Relaxed structures from a DFT study of these cases:
- Br in place of one Nb atom in the top plane of the Nb(110) surface
- Br in place of one Nb atom 2.2 Å below the Nb(110) surface
- Br in place of one Nb atom 4.6 Å below the Nb(110) surface

They can include metastable forms, forms that only their symmetry keeps from distorting, and reference structures, such as a clean host or a free molecule. Many lattices were held, and may come from another functional. Learned potentials proposed many of the starting structures, and made any amorphous part.

A slab (1 Br and 47 Nb atoms), relaxed in rev-vdW-DF2 with the first 16 atoms held:
48
Lattice="8.0564 0 0 -2.6855 7.5957 0 0 0 25.1" pbc="T T F"
Nb 4.028 0 5.5
Nb 6.714 0.949 5.5
Nb 1.343 1.899 5.5
Nb 4.028 2.848 5.5
Nb -1.343 3.798 5.5
Nb 1.343 4.747 5.5
Nb 4.028 5.697 5.5
Nb -1.343 6.646 5.5
Nb 0 0 7.826
Nb 2.686 0.949 7.826
Nb 5.371 1.899 7.826
Nb 0 2.848 7.826
Nb 2.686 3.798 7.826
Nb 5.371 4.747 7.826
Nb 0 5.697 7.826
Nb 2.686 6.646 7.826
Nb 4.03 0.003 10.15
Nb 6.712 3.795 10.15
Nb 1.339 4.75 10.141
Nb 6.717 0.947 10.164
Nb 1.338 1.894 10.156
Nb 4.029 2.848 10.152
Nb 4.031 5.703 10.156
Nb -1.344 6.647 10.166
Nb 2.687 3.796 12.44
Nb 8.049 0.005 12.53
Nb 2.669 0.931 12.483
Nb 5.37 1.899 12.47
Nb -0.019 2.834 12.486
Nb 5.382 4.768 12.483
Nb -0.003 5.698 12.451
Nb 2.692 6.668 12.486
Nb 4 0.012 14.793
Nb 1.346 1.938 14.807
Nb 4.02 2.854 14.804
Nb 6.693 3.819 14.793
Nb 1.324 4.759 14.766
Nb 3.992 5.68 14.807
Nb -1.374 6.667 14.841
Nb 6.7 0.959 14.892
Nb -0.039 2.948 16.944
Nb 2.578 6.649 16.944
Nb 2.66 0.995 17.007
Nb 5.318 4.755 17.007
Nb 5.27 1.97 17.069
Nb 2.649 3.823 17.06
Nb 0.018 5.682 17.072
Br -1.72 6.913 18.675

A slab (1 Br and 47 Nb atoms), relaxed in rev-vdW-DF2 with the first 16 atoms held:
48
Lattice="8.0564 0 0 -2.6855 7.5957 0 0 0 25.1" pbc="T T F"
Nb 4.028 0 5.5
Nb 6.714 0.949 5.5
Nb 1.343 1.899 5.5
Nb 4.028 2.848 5.5
Nb -1.343 3.798 5.5
Nb 1.343 4.747 5.5
Nb 4.028 5.697 5.5
Nb -1.343 6.646 5.5
Nb 0 0 7.826
Nb 2.686 0.949 7.826
Nb 5.371 1.899 7.826
Nb 0 2.848 7.826
Nb 2.686 3.798 7.826
Nb 5.371 4.747 7.826
Nb 0 5.697 7.826
Nb 2.686 6.646 7.826
Nb 4.03 2.851 10.138
Nb 1.346 4.749 10.139
Nb 4.029 0.001 10.154
Nb 6.716 0.945 10.157
Nb 1.341 1.895 10.15
Nb -1.341 3.798 10.154
Nb 4.031 5.699 10.162
Nb -1.347 6.646 10.158
Nb 2.673 0.927 12.467
Nb 5.366 1.904 12.458
Nb -0.011 2.826 12.466
Nb 2.692 3.8 12.451
Nb 5.386 4.769 12.483
Nb 0.012 5.69 12.459
Nb 2.705 6.663 12.482
Nb 5.364 7.581 12.536
Nb 4.015 0.009 14.744
Nb -1.318 3.78 14.744
Nb 1.37 1.925 14.769
Nb 4.052 2.833 14.804
Nb 1.332 4.756 14.803
Nb 4.008 5.655 14.824
Nb 6.731 0.913 14.895
Nb -1.37 6.642 14.898
Nb 2.714 0.937 16.942
Nb -0.003 2.86 16.941
Nb 5.318 1.908 17.043
Nb 5.475 4.684 17.001
Nb 0.043 5.637 17.044
Nb 2.607 6.71 17
Nb 2.662 3.746 17.062
Br 3.812 5.373 19.027

A slab (1 Br and 47 Nb atoms), relaxed in rev-vdW-DF2 with the first 16 atoms held:
48
Lattice="8.0564 0 0 -2.6855 7.5957 0 0 0 25.1" pbc="T T F"
Nb 4.028 0 5.5
Nb 6.714 0.949 5.5
Nb 1.343 1.899 5.5
Nb 4.028 2.848 5.5
Nb -1.343 3.798 5.5
Nb 1.343 4.747 5.5
Nb 4.028 5.697 5.5
Nb -1.343 6.646 5.5
Nb 0 0 7.826
Nb 2.686 0.949 7.826
Nb 5.371 1.899 7.826
Nb 0 2.848 7.826
Nb 2.686 3.798 7.826
Nb 5.371 4.747 7.826
Nb 0 5.697 7.826
Nb 2.686 6.646 7.826
Nb 4 0.019 10.124
Nb -1.317 3.78 10.134
Nb 4.028 5.696 10.138
Nb 6.72 0.95 10.159
Nb 1.347 1.896 10.171
Nb 4.027 2.851 10.161
Nb 1.344 4.741 10.159
Nb -1.346 6.646 10.161
Nb 5.423 4.71 12.426
Nb 2.633 6.683 12.394
Nb 0.009 0 12.495
Nb 2.678 0.955 12.511
Nb 5.377 1.903 12.483
Nb 0.023 2.831 12.518
Nb 2.688 3.789 12.495
Nb -0.003 5.689 12.483
Br 3.983 5.727 14.455
Nb -1.293 3.762 14.831
Nb 1.364 7.58 14.81
Nb 6.755 0.952 14.877
Nb 1.385 1.869 14.864
Nb 4.076 2.821 14.889
Nb 1.353 4.706 14.877
Nb -1.302 6.61 14.889
Nb 2.768 6.589 16.917
Nb 5.52 4.642 17.045
Nb 2.757 0.898 17.089
Nb 5.454 1.841 17.137
Nb 0.083 2.789 17.123
Nb 0.081 5.637 17.137
Nb 0.126 0.006 17.161
Nb 2.72 3.675 17.16

A slab (1 Br and 47 Nb atoms), relaxed in rev-vdW-DF2 with the first 16 atoms held:
48
Lattice="8.0564 0 0 -2.6855 7.5957 0 0 0 25.1" pbc="T T F"
Nb 4.028 0 5.5
Nb 6.714 0.949 5.5
Nb 1.343 1.899 5.5
Nb 4.028 2.848 5.5
Nb -1.343 3.798 5.5
Nb 1.343 4.747 5.5
Nb 4.028 5.697 5.5
Nb -1.343 6.646 5.5
Nb 0 0 7.826
Nb 2.686 0.949 7.826
Nb 5.371 1.899 7.826
Nb 0 2.848 7.826
Nb 2.686 3.798 7.826
Nb 5.371 4.747 7.826
Nb 0 5.697 7.826
Nb 2.686 6.646 7.826
Nb 6.736 0.934 10.121
Nb 4.007 2.864 10.114
Nb -1.328 3.817 10.145
Nb 1.33 7.575 10.145
Nb 1.342 1.898 10.157
Nb 1.347 4.744 10.178
Nb 4.03 5.697 10.157
Nb -1.345 6.648 10.178
Br 5.353 1.907 12.324
Nb 2.667 0.946 12.502
Nb 0.023 2.841 12.501
Nb 2.692 3.793 12.495
Nb 5.369 4.764 12.502
Nb 0.006 5.692 12.501
Nb 2.701 6.625 12.501
Nb -2.682 7.593 12.496
Nb 6.727 0.94 14.847
Nb 1.353 1.892 14.828
Nb 4.036 2.843 14.845
Nb 1.359 4.736 14.819
Nb 4.038 5.689 14.828
Nb -1.339 6.644 14.822
Nb -1.323 3.804 14.851
Nb 1.344 7.575 14.851
Nb 2.705 0.948 17.064
Nb 5.38 1.893 17.069
Nb 0.003 2.836 17.064
Nb 2.681 3.802 17.087
Nb 5.378 4.73 17.064
Nb 0.013 5.689 17.082
Nb 2.698 6.647 17.064
Nb -2.66 7.578 17.084
